Relaxed surfaces of PtSiS (P213)

Miller indices refer to the conventional cell with roughly a = 5.7 Å. A slab's termination, or an adsorbate's site, needn't be the most stable one. Unless it was free, the lattice is the bulk crystal's, which may come from another functional.

A (100) slab (8 Pt, 8 S and 8 Si atoms), relaxed in r2SCAN+D4:
24
Lattice="5.7907 0 0 0 5.7907 0 0 0 24.2113" pbc="T T F"
S 2.053 2 7.088
Pt 5.568 2.637 7.531
Si 0.593 4.676 7.847
Pt 2.693 5.628 7.923
Si 3.441 3.355 8.195
S 4.975 0.506 8.287
Si 2.28 0.86 10.066
S 0.746 3.87 10.115
Pt 2.986 3.042 10.569
Pt 0.065 0.302 10.757
Si 5.172 2.511 11.209
S 3.572 5.356 11.275
S 2.219 2.46 12.936
Si 0.618 5.407 13.002
Pt 5.725 3.198 13.455
Pt 2.804 0.147 13.643
S 5.045 0.975 14.096
Si 3.51 3.756 14.145
S 0.816 3.402 15.925
Si 2.35 0.459 16.017
Pt 3.097 2.733 16.289
Si 5.197 1.781 16.364
Pt 0.222 5.532 16.68
S 3.737 4.895 17.123

A (110) slab (12 Pt, 12 S and 12 Si atoms), relaxed in r2SCAN+D4:
36
Lattice="5.7907 0 0 0 8.1893 0 0 0 26.7052" pbc="T T F"
S 0.729 6.141 7.04
S 3.305 3.334 7.905
Pt 5.652 4.065 8.399
Si 2.004 4.981 8.378
Pt 5.694 8.104 8.415
Si 3.565 0.039 9.117
Si 0.414 1.99 9.353
Pt 2.698 1.969 10.17
Pt 2.921 6.17 10.212
Si 5.121 5.251 10.32
S 0.671 7.027 10.384
S 5.045 2.032 11.228
S 2.188 4.083 11.38
Si 2.227 0.898 12.288
Pt 5.688 4.163 12.342
S 3.52 7.289 12.322
Pt 0.014 8.179 12.442
Si 3.473 4.1 13.189
Si 0.577 6.137 13.516
Pt 2.91 2.057 14.263
Si 5.123 1.149 14.417
S 0.625 2.947 14.383
Pt 2.792 6.073 14.363
S 5.083 6.153 15.325
S 2.15 0.015 15.477
S 3.566 3.209 16.322
Si 2.226 4.985 16.385
Pt 5.594 0.078 16.536
Pt 0.026 4.066 16.494
Si 3.309 0.057 17.352
Si 0.669 2.008 17.588
Pt 2.799 2.133 18.29
Si 4.9 5.255 18.327
Pt 2.756 6.172 18.306
S 0.41 6.903 18.801
S 3.624 4.095 19.665

A (201) slab (16 Pt, 16 S and 16 Si atoms), relaxed in r2SCAN+D4 with the first 20 atoms held:
48
Lattice="5.7907 0 0 0 12.9484 0 0 0 25.7326" pbc="T T F"
S 5.138 9.356 10.854
S 0.653 6.055 10.981
Pt 2.95 5.155 11.199
Pt 5.736 11.727 11.248
Si 5.168 4.344 11.551
Si 0.622 1.017 11.733
Si 3.518 11.932 12.108
Si 2.273 8.604 12.289
Pt 2.841 1.221 12.592
Pt 0.055 7.793 12.641
S 3.548 6.893 12.86
S 2.243 3.593 12.987
S 5.138 1.587 13.443
S 0.653 11.234 13.571
Pt 5.736 3.958 13.838
Pt 2.95 10.334 13.789
Si 5.168 9.524 14.141
Si 0.622 6.196 14.322
Si 3.518 4.163 14.697
Si 2.273 0.835 14.879
S 3.554 9.473 7.498
Pt 0.007 10.396 7.701
Si 2.223 11.124 7.786
S 2.304 5.199 7.991
S 0.749 1.023 8.294
Pt 3.01 0.164 8.533
Pt 5.775 6.443 8.759
Si 5.184 12.341 8.931
Si 0.589 8.638 9.124
Si 3.513 6.581 9.398
Si 2.202 3.655 9.68
S 3.582 1.922 9.982
Pt 0.096 2.641 10.024
Pt 2.813 8.844 9.964
S 2.186 11.178 10.501
Pt 0.099 0.028 15.141
Pt 2.887 6.393 15.086
S 3.652 12.078 15.234
S 2.129 8.944 15.923
S 5.12 7.03 16.02
Pt 2.86 2.543 16.279
S 0.596 3.379 16.457
Pt 5.616 9.5 16.48
Si 5.038 1.669 16.591
Si 3.494 10.406 16.827
Si 0.577 11.762 17.16
Pt 2.698 12.126 18.022
S 4.97 0.23 18.387

A (302) slab (28 Pt, 28 S and 28 Si atoms), relaxed in r2SCAN+D4 with the first 36 atoms held:
84
Lattice="5.7907 0 0 0 20.8786 0 0 0 27.343" pbc="T T F"
S 0.653 12.95 11.849
Si 2.273 2.469 11.858
S 2.243 18.289 11.928
Si 0.622 7.858 11.97
Pt 2.95 12.03 11.954
Pt 0.055 1.621 12.106
Si 3.518 5.794 12.09
S 5.138 16.242 12.132
S 3.548 0.701 12.211
Si 5.168 11.182 12.203
Pt 2.841 7.954 12.848
Pt 5.736 18.545 12.818
S 0.653 4.92 13.455
S 2.243 10.258 13.534
Si 2.273 15.317 13.464
Pt 2.95 4 13.56
Si 0.622 20.706 13.576
S 5.138 8.211 13.738
Pt 0.055 14.47 13.712
Si 3.518 18.642 13.696
Si 5.168 3.152 13.809
S 3.548 13.549 13.817
Pt 5.736 10.515 14.424
Pt 2.841 20.803 14.454
S 2.243 2.228 15.14
Si 2.273 7.287 15.07
S 0.653 17.769 15.061
Si 0.622 12.676 15.182
Pt 2.95 16.848 15.166
S 5.138 0.181 15.344
Pt 0.055 6.439 15.318
Si 3.518 10.612 15.302
S 3.548 5.519 15.423
Si 5.168 16.001 15.415
Pt 5.736 2.485 16.03
Pt 2.841 12.773 16.06
S 2.046 20.26 7.171
Pt 5.571 0.402 7.649
Si 3.454 0.637 8.57
S 3.446 16.885 8.69
S 2.239 12.543 8.833
Si 2.097 18.614 8.778
Pt 5.709 17.702 8.975
Si 0.591 1.93 9.076
Pt 2.711 2.791 9.538
Pt 5.765 13.657 9.716
S 5.02 3.264 10.168
S 2.222 5.18 10.304
S 3.52 8.893 10.276
Si 2.172 10.623 10.316
Si 0.57 15.818 10.267
S 0.736 0.084 10.433
Si 3.476 13.718 10.353
Pt 2.966 20.053 10.41
Pt 5.779 9.68 10.562
Si 5.136 19.236 10.593
Pt 2.786 15.949 11.138
Pt 5.778 5.692 11.307
Si 2.272 20.101 16.655
Pt 3.003 8.782 16.801
S 2.215 15.133 16.785
Pt 0.088 19.286 16.81
Si 0.625 4.72 16.88
S 5.068 13.257 16.893
S 3.588 18.409 16.928
Si 3.515 2.609 16.986
Si 5.106 7.716 17.026
S 0.702 9.463 16.964
Pt 2.9 4.775 17.55
Pt 5.708 15.517 17.69
Pt 2.894 0.723 18.307
Si 2.293 11.88 18.268
S 5.19 5.9 18.463
Si 0.64 17.692 18.495
Si 5.089 20.672 18.5
S 0.639 1.529 18.566
Pt 0.139 11.038 18.601
Si 3.483 15.647 18.565
S 3.662 10.183 18.71
Pt 2.907 17.793 19.14
Si 5.118 12.973 19.455
Pt 2.902 13.681 19.707
S 0.65 14.574 20.009
S 5.174 18.874 19.999
